Relaxed surfaces of ScBr3 (R-3c)

Miller indices refer to the conventional cell with roughly a = 6.5 Å, c = 18.1 Å. A slab's termination, or an adsorbate's site, needn't be the most stable one. Unless it was free, the lattice is the bulk crystal's, which may come from another functional.

A (0001) slab (36 Br and 12 Sc atoms), relaxed in r2SCAN+rVV10:
48
Lattice="6.5778 0 0 0 11.3931 0 0 0 32.9622" pbc="T T F"
Br 2.225 3.774 8.786
Br 5.415 5.684 8.765
Br 5.494 1.811 8.895
Br 2.136 7.589 8.894
Br 5.498 9.486 8.92
Br 2.193 0.037 8.975
Sc 0.033 7.312 10.096
Sc 3.257 2.151 10.21
Sc 6.574 11.309 10.308
Br 4.382 7.665 11.949
Br 4.405 0.079 11.966
Br 1.142 1.843 11.963
Br 4.393 3.811 11.968
Br 1.08 5.644 11.98
Br 1.047 9.454 11.976
Sc 6.524 3.878 13.467
Sc 3.347 9.405 13.46
Br 5.529 1.903 14.968
Br 2.163 3.822 14.972
Br 5.466 5.716 14.99
Br 2.199 7.598 14.988
Br 5.472 9.508 14.99
Br 2.186 11.328 14.962
Sc 0 0 16.481
Sc 3.289 5.697 16.481
Br 4.392 0.065 18
Br 1.105 1.885 17.973
Br 4.379 3.795 17.975
Br 1.111 5.677 17.973
Br 4.414 7.571 17.99
Br 1.048 9.49 17.995
Sc 3.231 1.988 19.502
Sc 0.053 7.515 19.495
Br 5.531 1.939 20.986
Br 2.196 3.728 21.013
Br 5.498 5.749 20.983
Br 2.184 7.582 20.995
Br 5.436 9.55 20.999
Br 2.173 11.314 20.996
Sc 0.003 0.084 22.655
Sc 3.321 9.242 22.752
Sc 6.545 4.081 22.867
Br 1.08 1.907 24.042
Br 4.385 11.356 23.987
Br 4.442 3.804 24.068
Br 1.084 9.582 24.067
Br 1.163 5.71 24.197
Br 4.353 7.619 24.177

A (0001) slab (18 Br and 6 Sc atoms), relaxed in r2SCAN+rVV10 with the first 12 atoms held:
24
Lattice="6.5778 0 0 -3.2889 5.6965 0 0 0 31.4571" pbc="T T F"
Sc 0 0 11.966
Br 4.399 0.024 13.471
Br 1.11 1.875 13.471
Br 4.358 3.798 13.471
Sc 3.289 1.899 14.976
Br 2.22 0 16.481
Br -1.11 1.922 16.481
Br 2.179 3.774 16.481
Sc 0 3.798 17.986
Br 1.069 1.899 19.491
Br -2.179 3.821 19.491
Br 1.11 5.673 19.491
Br 1.138 2.004 7.462
Br -2.123 3.71 7.462
Br 0.985 5.68 7.462
Sc 0 3.798 8.866
Br -1.063 1.888 10.561
Br 2.185 3.832 10.561
Br -1.122 5.673 10.561
Sc 3.289 1.899 21.132
Sc 0 0 21.165
Br 2.182 0.036 22.61
Br 5.456 1.871 22.61
Br 2.229 3.789 22.61

A (01-12) slab (18 Br and 6 Sc atoms), relaxed in r2SCAN+rVV10:
24
Lattice="6.5778 0 0 0 7.1184 0 0 0 29.3544" pbc="T T F"
Br 2.644 0.771 7.741
Br 0.393 4.515 7.769
Sc 1.551 6.201 9.068
Br 3.701 4.568 9.74
Br 5.882 0.532 9.774
Br 0.898 3.369 11.545
Br 2.161 6.988 11.661
Sc 6.387 1.061 12.233
Sc 3.193 4.564 12.253
Br 4.23 2.306 13.029
Br 5.342 5.88 13.07
Br 0.878 1.3 14.677
Br 2.104 4.859 14.677
Br 4.23 0.295 16.325
Br 5.342 3.839 16.285
Sc 6.387 1.54 17.121
Sc 3.193 5.155 17.101
Br 2.161 2.731 17.693
Br 0.898 6.35 17.81
Br 5.882 2.068 19.58
Br 3.701 5.151 19.614
Sc 1.551 3.517 20.286
Br 2.644 1.829 21.614
Br 0.393 5.204 21.585

A (01-15) slab (48 Br and 16 Sc atoms), relaxed in r2SCAN+rVV10 with the first 22 atoms held:
64
Lattice="11.7135 0 0 -3.6938 12.6264 0 0 0 27.103" pbc="T T F"
Br 0.176 2.322 11.53
Br -1.671 8.635 11.53
Br 4.209 5.772 12.026
Br 2.362 12.085 12.026
Br 9.465 5.039 12.522
Br 7.618 11.352 12.522
Sc 1.58 0.462 12.789
Sc -0.267 6.776 12.789
Br 3.562 2.199 13.056
Br 1.715 8.512 13.056
Br 8.819 1.466 13.551
Br 6.972 7.779 13.551
Br 1.138 4.916 14.047
Br -0.709 11.229 14.047
Sc 3.743 4.522 14.314
Sc 1.896 10.835 14.314
Br 6.349 4.128 14.581
Br 4.502 10.441 14.581
Br 0.515 1.264 15.077
Br -1.332 7.578 15.077
Br 5.771 0.532 15.573
Br 3.924 6.845 15.573
Br 2.689 1.047 6.635
Br 0.4 6.818 6.569
Br 5.727 3.445 7.595
Br 2.472 12.573 7.994
Br 4.142 6.751 8.137
Sc 4.065 1.493 8.545
Sc 1.681 7.168 8.562
Br 9.6 3.7 8.963
Br 7.847 10.066 8.979
Br 1.443 9.562 9.345
Br 2.976 3.522 9.685
Sc 5.314 4.839 9.77
Br 9.18 0.224 10.016
Br 7.254 6.542 9.963
Sc 3.531 11.248 9.975
Br 0.585 5.874 10.442
Br -0.9 12.548 10.38
Br 4.758 9.237 10.934
Br 6.541 2.924 11.072
Sc 9.27 2.736 11.191
Sc 7.467 9.012 11.161
Sc 7.748 2.301 15.923
Sc 5.899 8.54 15.93
Br 9.947 3.918 16.034
Br 8.054 10.207 16.152
Br 1.656 9.609 16.638
Br 3.001 3.417 16.746
Br 9.179 0.233 17.094
Br 7.403 6.575 17.128
Sc 7.999 12.555 17.127
Sc -1.763 6.194 17.335
Br 0.915 6.353 17.431
Br -1.046 12.253 17.762
Br 6.896 2.93 18.125
Br 5.069 9.231 18.142
Sc 0.035 10.098 18.527
Sc 1.096 4.053 18.571
Br -1.823 8.437 18.966
Br 0.161 1.614 19.111
Br -1.367 4.795 19.508
Br 2.475 4.423 20.494
Br 1.322 10.481 20.509

A (11-20) slab (24 Br and 8 Sc atoms), relaxed in r2SCAN+rVV10:
32
Lattice="7.1184 0 0 1.0402 9.6362 0 0 0 26.9866" pbc="T T F"
Br 2.593 5.814 6.954
Br 6.086 8.641 6.954
Br 3.819 2.409 7.601
Sc 3.943 4.846 8.724
Sc 4.736 9.609 8.724
Br 1.213 0.657 9.494
Br 6.426 4.162 9.494
Br 4.339 7.227 9.854
Br 4.915 0.859 10.806
Br 2.723 3.959 10.806
Br 0.78 7.227 10.773
Sc 7.542 4.828 11.805
Sc 1.137 9.626 11.805
Br 0.26 2.409 12.872
Br 5.322 5.577 12.98
Br 3.357 8.878 12.98
Br 1.763 5.577 14.006
Br 6.916 8.878 14.006
Br 3.819 2.409 14.114
Sc 3.982 4.828 15.181
Sc 4.696 9.626 15.181
Br 1.356 0.859 16.18
Br 6.283 3.959 16.18
Br 4.339 7.227 16.213
Br 0.78 7.227 17.132
Br 4.772 0.657 17.493
Br 2.867 4.162 17.493
Sc 7.502 4.846 18.262
Sc 1.177 9.609 18.262
Br 0.26 2.409 19.386
Br 6.152 5.814 20.032
Br 2.526 8.641 20.032
